Relaxed point defects in ZnPt3 (Pm-3m)

Each is one defect in a periodic cell, named by the atoms that it adds and removes. Nearby atoms may have rearranged, and its site needn't be the most stable one. Unless it was free, the lattice is the bulk crystal's, which may come from another functional.

One Zn vacancy (Pt36Zn11), relaxed in r2SCAN:
47
Lattice="3.8949 7.7898 3.8949 3.8949 3.8949 -7.7898 -7.7898 3.8949 3.8949" pbc="T T T"
Pt 1.966 3.895 -5.861
Pt 3.896 5.825 -5.863
Pt 1.947 1.947 -3.895
Zn -0.001 3.895 -3.894
Pt 1.955 5.833 -3.903
Zn -0.006 7.786 -3.897
Zn 3.904 7.79 -3.904
Pt 5.863 9.755 -3.896
Pt -0.003 5.85 -1.953
Pt -1.967 7.786 -1.967
Pt 1.953 7.79 -1.953
Pt -0.006 9.727 -1.954
Pt 3.903 9.747 -1.955
Pt 0 1.933 -1.931
Pt -1.947 3.895 -1.947
Pt 1.941 3.892 -1.938
Pt 3.895 5.842 -1.947
Pt 1.938 11.687 -1.941
Pt -1.931 1.933 0
Zn -3.894 3.895 -0.001
Zn 0.001 3.894 0.001
Pt -1.953 5.85 -0.003
Pt 1.954 5.853 0.006
Zn -3.897 7.786 -0.006
Zn 0 7.79 0
Zn 3.897 7.793 0.006
Pt -1.954 9.727 -0.006
Pt 1.953 9.73 0.003
Zn -0.001 11.685 -0.001
Pt 1.931 13.646 0
Pt -3.895 1.947 1.947
Pt -1.938 3.892 1.941
Pt 1.947 3.895 1.947
Pt -1.941 11.687 1.938
Pt 0 13.646 1.931
Pt -5.861 3.895 1.966
Pt -3.903 5.833 1.955
Pt 0.006 5.853 1.954
Pt -1.953 7.79 1.953
Pt 1.967 7.794 1.967
Pt 0.003 9.73 1.953
Pt -5.863 5.825 3.896
Pt -1.947 5.842 3.895
Zn -3.904 7.79 3.904
Zn 0.006 7.793 3.897
Pt -1.955 9.747 3.903
Pt -3.896 9.755 5.863
